Relaxed crystal structures

GaH2Br5 (P1), relaxed in r2SCAN+D4:
{"group": "P1", "cell": {"a": 5.441, "b": 7.023, "c": 6.922, "alpha": 79.83, "beta": 67.88, "gamma": 65.03}, "sites": [["Ga", "1a", 0, 0, 0], ["H", "1a", 0.0335, 0.3952, 0.6146], ["H", "1a", 0.3639, 0.0764, 0.2222], ["Br", "1a", 0.0449, 0.2643, 0.1382], ["Br", "1a", 0.2026, 0.5174, 0.507], ["Br", "1a", 0.406, 0.701, 0.9326], ["Br", "1a", 0.6188, 0.9198, 0.2983], ["Br", "1a", 0.8129, 0.1344, 0.7352]]}

Ga(NH3)I3 (R3), relaxed in r2SCAN+D4:
{"group": "R3", "cell": {"a": 8.185, "c": 11.392}, "sites": [["Ga", "3a", 0, 0, 0], ["N", "3a", 0, 0, 0.1786], ["I", "9b", 0.3433, 0.1963, 0.9445], ["H", "9b", 0.1099, 0.1222, 0.2108]]}

GaHTe (Cmc21), relaxed in r2SCAN+D4:
{"group": "Cmc2_1", "cell": {"a": 4.111, "b": 12.408, "c": 5.209}, "sites": [["Ga", "4a", 0, 0.3361, 0], ["Te", "4a", 0, 0.1384, 0.8149], ["H", "4a", 0, 0.4241, 0.7896]]}

GaGe3HTe4 (P3m1), relaxed in r2SCAN+D4:
{"group": "P3m1", "cell": {"a": 4.119, "c": 16.551}, "sites": [["H", "1a", 0, 0, 0], ["Ga", "1a", 0, 0, 0.0929], ["Te", "1b", "1/3", "2/3", 0.1657], ["Ge", "1c", "2/3", "1/3", 0.3206], ["Te", "1a", 0, 0, 0.4074], ["Ge", "1b", "1/3", "2/3", 0.5513], ["Te", "1c", "2/3", "1/3", 0.6379], ["Ge", "1a", 0, 0, 0.7809], ["Te", "1b", "1/3", "2/3", 0.8674]]}

Ga3Sb2HTe (Cmc21), relaxed in r2SCAN+D4:
{"group": "Cmc2_1", "cell": {"a": 4.259, "b": 29.528, "c": 5.993}, "sites": [["Ga", "4a", 0, 0.4341, 0], ["Ga", "4a", 0, 0.2864, -0.0091], ["Ga", "4a", 0, 0.1389, -0.007], ["Sb", "4a", 0, 0.3608, 0.75], ["Sb", "4a", 0, 0.2126, 0.7452], ["Te", "4a", 0, 0.0614, 0.7721], ["H", "4a", 0, 0.478, 0.8579]]}

Hg7Ga2H2Te9 (Amm2), relaxed in r2SCAN+D4:
{"group": "Amm2", "cell": {"a": 4.471, "b": 44.119, "c": 6.477}, "sites": [["Hg", "2a", 0, 0, 0], ["Te", "2b", 0.5, 0, 0.2625], ["Hg", "4e", 0.5, 0.0539, 0.4961], ["Te", "4d", 0, 0.0531, 0.7599], ["Hg", "4d", 0, 0.1053, 0.0066], ["Te", "4e", 0.5, 0.1079, 0.2665], ["Hg", "4e", 0.5, 0.165, 0.4825], ["Te", "4d", 0, 0.1587, 0.7545], ["Ga", "4d", 0, 0.2085, -0.0193], ["Te", "4e", 0.5, 0.214, 0.2157], ["H", "4d", 0, 0.2361, 0.8323]]}

Ga2HTe2Cl (Cm), relaxed in rev-vdW-DF2:
{"group": "Cm", "cell": {"a": 14.289, "b": 4.127, "c": 5.607, "beta": 85.68}, "sites": [["Ga", "2a", 0.3294, 0, 0], ["Cl", "2a", 0.4503, 0, 0.7253], ["Te", "2a", 0.165, 0, 0.8128], ["Ga", "2a", 0.6905, 0, 0.5076], ["H", "2a", 0.6129, 0, 0.3238], ["Te", "2a", 0.8624, 0, 0.2817]]}

Ga3Sb2H3 (P21), relaxed in r2SCAN+D4:
{"group": "P2_1", "cell": {"a": 4.358, "b": 6.429, "c": 10.929, "beta": 89.81}, "sites": [["Ga", "2a", 0.7481, 0.4803, 0.0867], ["Sb", "2a", 0.2477, 0.7227, 0.1051], ["Ga", "2a", 0.2586, 0, 0.2844], ["Sb", "2a", 0.7571, 0.2277, 0.2767], ["Ga", "2a", 0.6261, 0.5147, 0.4381], ["H", "2a", 0.7596, 0.407, 0.5726], ["H", "2a", 0.8082, 0.7151, 0.4099], ["H", "2a", 0.2735, 0.5131, 0.4542]]}

Ga9Sb7H2Te2 (Amm2), relaxed in r2SCAN+D4:
{"group": "Amm2", "cell": {"a": 4.281, "b": 42.409, "c": 6.043}, "sites": [["Ga", "2a", 0, 0, 0], ["Sb", "2b", 0.5, 0, 0.252], ["Ga", "4e", 0.5, 0.0512, 0.4998], ["Sb", "4d", 0, 0.0511, 0.7519], ["Ga", "4d", 0, 0.1023, -0.0012], ["Sb", "4e", 0.5, 0.1025, 0.2515], ["Ga", "4e", 0.5, 0.1535, 0.5008], ["Sb", "4d", 0, 0.1538, 0.7557], ["Ga", "4d", 0, 0.2044, 0.008], ["Te", "4e", 0.5, 0.2072, 0.2773], ["H", "4d", 0, 0.2354, 0.8718]]}

Ga13Sb10H3Te3 (Cm), relaxed in r2SCAN+D4:
{"group": "Cm", "cell": {"a": 18.636, "b": 4.278, "c": 22.493, "beta": 118.07}, "sites": [["Ga", "2a", 0, 0, 0], ["Ga", "2a", 0.7231, 0, 0.0752], ["Ga", "2a", 0.4443, 0, 0.1421], ["Ga", "2a", 0.1678, 0, 0.2134], ["Ga", "2a", 0.8955, 0, 0.2856], ["Ga", "2a", 0.6192, 0, 0.3554], ["Ga", "2a", 0.3444, 0, 0.4268], ["Ga", "2a", 0.0693, 0, 0.4981], ["Ga", "2a", 0.7935, 0, 0.5682], ["Ga", "2a", 0.5182, 0, 0.6402], ["Ga", "2a", 0.243, 0, 0.7078], ["Ga", "2a", 0.9702, 0, 0.7844], ["Ga", "2a", 0.6948, 0, 0.8475], ["Sb", "2a", 0.0132, 0, 0.1221], ["Sb", "2a", 0.7395, 0, 0.1973], ["Sb", "2a", 0.4633, 0, 0.2658], ["Sb", "2a", 0.1887, 0, 0.3375], ["Sb", "2a", 0.9137, 0, 0.4088], ["Sb", "2a", 0.6378, 0, 0.479], ["Sb", "2a", 0.3627, 0, 0.5501], ["Sb", "2a", 0.0868, 0, 0.6212], ["Sb", "2a", 0.8146, 0, 0.6922], ["Sb", "2a", 0.538, 0, 0.7636], ["Te", "2a", 0.5716, 0, 0.9771], ["Te", "2a", 0.2889, 0, 0.0457], ["Te", "2a", 0.2745, 0, 0.8353], ["H", "2a", 0.9105, 0, 0.9439], ["H", "2a", 0.9738, 0, 0.8549], ["H", "2a", 0.7146, 0, 0.9229]]}

Zn7Ga2H2Te9 (Amm2), relaxed in r2SCAN:
{"group": "Amm2", "cell": {"a": 4.266, "b": 43.03, "c": 6.061}, "sites": [["Zn", "2a", 0, 0, 0], ["Te", "2b", 0.5, 0, 0.2534], ["Zn", "4e", 0.5, 0.0507, 0.4995], ["Te", "4d", 0, 0.0505, 0.7531], ["Zn", "4d", 0, 0.101, 0.0006], ["Te", "4e", 0.5, 0.1014, 0.254], ["Zn", "4e", 0.5, 0.1535, 0.4871], ["Te", "4d", 0, 0.1513, 0.7497], ["Ga", "4d", 0, 0.2028, -0.0038], ["Te", "4e", 0.5, 0.2053, 0.2601], ["H", "4d", 0, 0.2305, 0.8323]]}

Ga7Ge2Sb9H2 (Amm2), relaxed in r2SCAN:
{"group": "Amm2", "cell": {"a": 4.289, "b": 42.584, "c": 6.081}, "sites": [["Ga", "2a", 0, 0, 0], ["Sb", "2b", 0.5, 0, 0.2523], ["Ga", "4e", 0.5, 0.0514, 0.4992], ["Sb", "4d", 0, 0.051, 0.7517], ["Ga", "4d", 0, 0.1018, 0.001], ["Sb", "4e", 0.5, 0.103, 0.2538], ["Ga", "4e", 0.5, 0.156, 0.487], ["Sb", "4d", 0, 0.1521, 0.7451], ["Ge", "4d", 0, 0.2009, 0.013], ["Sb", "4e", 0.5, 0.2101, 0.2698], ["H", "4d", 0, 0.2291, 0.8526]]}

GaPH3I3 (R3), relaxed in r2SCAN+D4:
{"group": "R3", "cell": {"a": 8.376, "c": 11.014}, "sites": [["Ga", "3a", 0, 0, 0], ["P", "3a", 0, 0, 0.2203], ["I", "9b", 0.3377, 0.1843, 0.9431], ["H", "9b", 0.018, 0.1609, 0.2735]]}
